Relaxed structures: Pnma GeS(001) on I-42d CuBSe2(101)

3 cells of GeS(001) on 4 of CuBSe2(101), with [100] along [010]; the film is strained by +1.7% and +0.3% in the plane and −1.6% along its normal. The learned potential PET-MAD placed the film on the substrate, for up to three pairs of terminations. DFT then relaxed up to 6 Å on each side of the interface, with the rest of the substrate held and the rest of the film rigid, and the same atoms of each slab alone.

The strained slab of Pnma GeS(001) alone (60 Ge and 60 S atoms), relaxed in r2SCAN+rVV10:
120
Lattice="-10.5466 0 0 0 -10.9908 0 0 0 35.84" pbc="T T F"
Ge -3.538 -9.186 6.91
Ge -3.538 -5.522 6.911
Ge -3.538 -1.859 6.91
S -5.611 -9.186 8.125
S -5.611 -5.522 8.125
S -5.611 -1.859 8.126
S -2.577 -7.355 8.196
S -2.577 -3.691 8.196
S -2.577 -0.027 8.196
Ge -0.135 -7.356 8.613
Ge -0.136 -3.693 8.612
Ge -0.136 -0.029 8.612
Ge -5.309 -7.354 9.723
Ge -5.309 -3.691 9.724
Ge -5.31 -0.027 9.724
S -0.378 -9.188 10.187
S -0.378 -5.524 10.187
S -0.378 -1.861 10.187
S -7.674 -7.356 10.252
S -7.674 -3.692 10.252
S -7.675 -0.029 10.252
Ge -2.774 -9.19 10.867
Ge -2.774 -5.526 10.867
Ge -2.774 -1.863 10.867
Ge -7.972 -9.188 11.839
Ge -7.971 -5.524 11.839
Ge -7.972 -1.861 11.839
S -2.417 -7.359 12.433
S -2.417 -3.695 12.433
S -2.417 -0.032 12.433
S -5.626 -9.189 12.52
S -5.625 -5.526 12.52
S -5.626 -1.862 12.52
Ge -0.059 -7.367 13.055
Ge -0.059 -3.703 13.055
Ge -0.059 -0.039 13.055
Ge -5.334 -7.36 14.103
Ge -5.334 -3.697 14.103
Ge -5.334 -0.033 14.103
S -0.351 -9.191 14.642
S -0.351 -5.527 14.642
S -0.351 -1.864 14.642
S -7.703 -7.348 14.694
S -7.703 -3.684 14.694
S -7.703 -0.021 14.694
Ge -2.717 -9.184 15.223
Ge -2.717 -5.521 15.223
Ge -2.717 -1.857 15.223
Ge -7.997 -9.178 16.278
Ge -7.997 -5.515 16.278
Ge -7.997 -1.851 16.278
S -2.427 -7.354 16.809
S -2.427 -3.69 16.809
S -2.427 -0.026 16.809
S -5.628 -9.184 16.857
S -5.628 -5.521 16.857
S -5.628 -1.857 16.857
Ge -0.059 -7.367 17.395
Ge -0.059 -3.703 17.395
Ge -0.059 -0.039 17.395
Ge -5.334 -7.36 18.443
Ge -5.334 -3.697 18.443
Ge -5.334 -0.033 18.443
S -0.351 -9.191 18.982
S -7.703 -7.348 19.034
S -0.351 -5.527 18.982
S -7.703 -3.684 19.034
S -0.351 -1.864 18.982
S -7.703 -0.021 19.034
Ge -2.717 -9.184 19.562
Ge -2.717 -5.521 19.562
Ge -2.717 -1.857 19.562
Ge -7.997 -9.178 20.618
Ge -7.997 -5.515 20.618
Ge -7.997 -1.851 20.618
S -2.427 -7.354 21.148
S -2.427 -3.69 21.148
S -2.427 -0.026 21.148
S -5.628 -9.184 21.197
S -5.628 -5.521 21.197
S -5.628 -1.857 21.197
Ge -0.059 -7.367 21.735
Ge -0.059 -3.703 21.735
Ge -0.059 -0.039 21.735
Ge -5.334 -7.36 22.783
Ge -5.334 -3.697 22.783
Ge -5.334 -0.033 22.783
S -0.351 -9.191 23.321
S -0.351 -5.527 23.321
S -0.351 -1.864 23.321
S -7.686 -7.357 23.418
S -7.686 -3.694 23.418
S -7.686 -0.03 23.418
Ge -2.698 -9.19 24
Ge -2.698 -5.527 24
Ge -2.698 -1.863 24
Ge -8.037 -9.189 24.987
Ge -8.037 -5.525 24.987
Ge -8.037 -1.862 24.987
S -2.397 -7.357 25.58
S -2.397 -3.693 25.58
S -2.397 -0.03 25.58
S -5.667 -9.176 25.704
S -5.667 -5.512 25.704
S -5.667 -1.848 25.704
Ge -0.038 -7.354 26.143
Ge -0.038 -3.691 26.143
Ge -0.038 -0.027 26.143
Ge -5.396 -7.345 27.277
Ge -5.396 -3.682 27.277
Ge -5.396 -0.018 27.277
S -0.349 -9.186 27.731
S -0.349 -5.523 27.731
S -0.349 -1.859 27.731
S -7.829 -7.351 27.751
S -7.829 -3.687 27.751
S -7.829 -0.023 27.751
Ge -8.843 -9.181 29.004
Ge -8.843 -5.517 29.004
Ge -8.843 -1.854 29.004

The interface (32 B, 32 Cu, 60 Ge, 60 S and 64 Se atoms), relaxed in r2SCAN+rVV10:
248
Lattice="-10.5466 0 0 0 -10.9908 0 0 0 56" pbc="T T F"
Se -8.588 -8.335 7.402
Se -3.314 -8.335 7.402
Se -5.951 -2.84 7.402
Se -0.678 -2.84 7.402
Cu -10.464 -9.468 7.672
Cu -5.19 -9.468 7.672
Cu -7.827 -3.973 7.672
Cu -2.554 -3.973 7.672
Cu -10.296 -7.067 8.454
Cu -5.023 -7.067 8.454
Cu -7.66 -1.572 8.454
Cu -2.386 -1.572 8.454
Se -6.666 -10.48 9.004
Se -1.393 -10.48 9.004
Se -9.303 -4.985 9.004
Se -4.029 -4.985 9.004
B -7.97 -8.834 9.303
B -2.696 -8.834 9.303
B -5.333 -3.339 9.303
B -0.06 -3.339 9.303
Se -6.838 -7.171 9.931
Se -1.565 -7.171 9.931
Se -9.474 -1.675 9.931
Se -4.201 -1.675 9.931
B -10.544 -10.966 10.501
B -5.271 -10.966 10.501
B -7.907 -5.471 10.501
B -2.634 -5.471 10.501
Se -9.243 -9.391 10.868
Se -3.97 -9.391 10.868
Se -6.607 -3.896 10.868
Se -1.334 -3.896 10.868
Cu -5.276 -7.581 11.657
Cu -0.003 -7.581 11.657
Cu -7.912 -2.085 11.657
Cu -2.639 -2.085 11.657
Se -8.985 -5.902 12.232
Se -3.711 -5.902 12.232
Se -6.348 -0.406 12.232
Se -1.075 -0.406 12.232
Cu -7.91 -9.706 12.807
Cu -2.637 -9.706 12.807
Cu -5.273 -4.21 12.807
Cu 0 -4.21 12.807
Se -6.592 -7.899 13.599
Se -1.318 -7.899 13.599
Se -9.228 -2.403 13.599
Se -3.955 -2.403 13.599
B -7.91 -6.325 13.964
B -2.637 -6.325 13.964
B -5.273 -0.83 13.964
B 0 -0.83 13.964
Se -9.472 -10.131 14.542
Se -4.198 -10.131 14.542
Se -6.835 -4.635 14.542
Se -1.562 -4.635 14.542
B -5.273 -8.44 15.12
B 0 -8.44 15.12
B -7.91 -2.945 15.12
B -2.637 -2.945 15.12
Se -9.228 -6.867 15.485
Se -3.955 -6.867 15.485
Se -6.592 -1.372 15.485
Se -1.318 -1.372 15.485
Cu -7.91 -10.556 16.277
Cu -2.637 -10.556 16.277
Cu -5.273 -5.06 16.277
Cu 0 -5.06 16.277
Se -6.348 -8.865 16.855
Se -1.075 -8.865 16.855
Se -8.985 -3.37 16.855
Se -3.712 -3.37 16.855
Cu -7.91 -7.175 17.434
Cu -2.637 -7.175 17.434
Cu -5.273 -1.68 17.434
Cu 0 -1.68 17.434
Se -9.228 -10.864 18.225
Se -3.955 -10.864 18.225
Se -6.592 -5.369 18.225
Se -1.318 -5.369 18.225
B -5.273 -9.291 18.59
B 0 -9.291 18.59
B -7.91 -3.795 18.59
B -2.637 -3.795 18.59
Se -9.472 -7.601 19.169
Se -4.198 -7.601 19.169
Se -6.835 -2.105 19.169
Se -1.562 -2.105 19.169
B -5.281 -5.896 19.734
B -0.01 -5.902 19.743
B -7.921 -0.422 19.739
B -2.652 -0.411 19.733
Se -6.603 -9.84 20.112
Se -1.348 -9.831 20.103
Se -9.217 -4.353 20.134
Se -3.983 -4.323 20.107
Cu -0.011 -2.557 20.927
Cu -7.919 -8.043 20.978
Cu -2.696 -8.048 21.003
Cu -5.318 -2.536 20.968
Se -6.358 -6.286 21.447
Se -1.116 -6.301 21.443
Se -3.725 -0.819 21.447
Se -8.972 -0.872 21.463
Cu -0.079 -10.276 22.036
Cu -5.358 -10.218 22.102
Cu -2.776 -4.722 22.092
Cu -7.928 -4.612 22.16
Se -9.431 -8.387 22.734
Se -1.44 -2.889 22.768
Se -4.112 -8.373 22.877
Se -6.568 -2.843 22.955
B -2.608 -1.151 23.139
B -5.329 -6.634 23.211
B -0.052 -6.647 23.171
B -7.929 -1.259 23.231
B -7.72 -8.752 23.555
B -2.359 -8.723 23.686
B -10.313 -3.253 23.703
Se -6.918 -10.559 23.885
Se -1.544 -10.543 23.898
Se -9.505 -5.06 23.926
Se -4.163 -5.118 23.969
B -5.105 -3.278 24.405
Se -6.86 -7.221 24.464
Se -1.338 -7.296 24.615
Se -9.331 -1.803 24.627
Se -3.795 -1.734 24.669
Ge -4.912 -10.582 26.41
Ge -4.827 -7.203 26.542
Ge -5.275 -3.423 26.554
S -3.142 -3.477 27.521
S -6.099 -1.503 27.534
S -6.108 -5.292 27.564
S -2.888 -10.704 27.721
S -5.958 -8.851 27.94
S -2.834 -7.066 27.91
Ge -8.349 -8.855 28.104
Ge -8.585 -5.213 28.161
Ge -8.585 -1.537 28.175
Ge -3.315 -1.57 29.176
Ge -3.324 -5.217 29.315
Ge -3.232 -8.921 29.394
S -8.229 -10.709 29.725
S -8.252 -7.016 29.726
S -8.236 -3.385 29.717
S -0.87 -8.909 29.845
S -0.938 -5.164 29.805
S -0.943 -1.596 29.761
Ge -5.841 -10.719 30.376
Ge -5.852 -7.042 30.382
Ge -5.845 -3.382 30.395
Ge -0.617 -10.759 31.378
Ge -0.618 -7.031 31.383
Ge -0.629 -3.37 31.388
S -6.205 -8.883 31.936
S -2.974 -10.731 32.034
S -2.975 -7.047 32.026
S -6.208 -5.199 31.965
S -2.984 -3.382 32.037
S -6.205 -1.564 31.961
Ge -8.565 -8.891 32.563
Ge -8.565 -5.228 32.563
Ge -8.565 -1.564 32.563
Ge -3.29 -8.885 33.611
Ge -3.29 -5.221 33.611
Ge -3.29 -1.558 33.611
S -8.273 -10.716 34.149
S -8.273 -7.052 34.149
S -8.273 -3.389 34.149
S -0.92 -8.873 34.202
S -0.92 -5.209 34.202
S -0.92 -1.545 34.202
Ge -5.906 -10.709 34.73
Ge -5.906 -7.045 34.73
Ge -5.906 -3.382 34.73
Ge -0.627 -10.703 35.785
Ge -0.627 -7.04 35.785
Ge -0.627 -3.376 35.785
S -6.197 -8.879 36.316
S -6.197 -5.215 36.316
S -6.197 -1.551 36.316
S -2.995 -10.709 36.365
S -2.995 -7.046 36.365
S -2.995 -3.382 36.365
Ge -8.565 -8.891 36.902
Ge -8.565 -5.228 36.902
Ge -8.565 -1.564 36.902
Ge -3.29 -8.885 37.95
Ge -3.29 -5.221 37.95
Ge -3.29 -1.558 37.95
S -8.273 -10.716 38.489
S -0.92 -8.873 38.541
S -8.273 -7.052 38.489
S -0.92 -5.209 38.541
S -8.273 -3.389 38.489
S -0.92 -1.545 38.541
Ge -5.906 -10.709 39.069
Ge -5.906 -7.045 39.069
Ge -5.906 -3.382 39.069
Ge -0.627 -10.703 40.125
Ge -0.627 -7.04 40.125
Ge -0.627 -3.376 40.125
S -2.995 -10.709 40.704
S -6.197 -8.879 40.656
S -2.995 -7.046 40.704
S -6.197 -5.215 40.656
S -2.995 -3.382 40.704
S -6.197 -1.551 40.656
Ge -8.565 -8.891 41.242
Ge -8.565 -5.228 41.242
Ge -8.565 -1.564 41.242
Ge -3.29 -8.885 42.29
Ge -3.29 -5.221 42.29
Ge -3.29 -1.558 42.29
S -8.273 -10.716 42.828
S -8.273 -7.052 42.828
S -8.273 -3.389 42.828
S -0.938 -8.882 42.925
S -0.938 -5.218 42.925
S -0.938 -1.555 42.925
Ge -5.925 -10.715 43.507
Ge -5.925 -7.051 43.507
Ge -5.925 -3.388 43.507
Ge -0.587 -10.714 44.495
Ge -0.587 -7.05 44.495
Ge -0.587 -3.387 44.495
S -6.227 -8.882 45.088
S -6.227 -5.218 45.088
S -6.227 -1.555 45.088
S -2.957 -10.7 45.212
S -2.957 -7.037 45.212
S -2.957 -3.373 45.212
Ge -8.585 -8.879 45.651
Ge -8.585 -5.216 45.651
Ge -8.585 -1.552 45.651
Ge -3.228 -8.87 46.784
Ge -3.228 -5.206 46.784
Ge -3.228 -1.543 46.784
S -8.275 -10.711 47.238
S -8.275 -7.047 47.238
S -8.275 -3.384 47.238
S -0.795 -8.875 47.259
S -0.795 -5.212 47.259
S -0.795 -1.548 47.259
Ge -10.328 -10.706 48.511
Ge -10.328 -7.042 48.511
Ge -10.328 -3.379 48.511
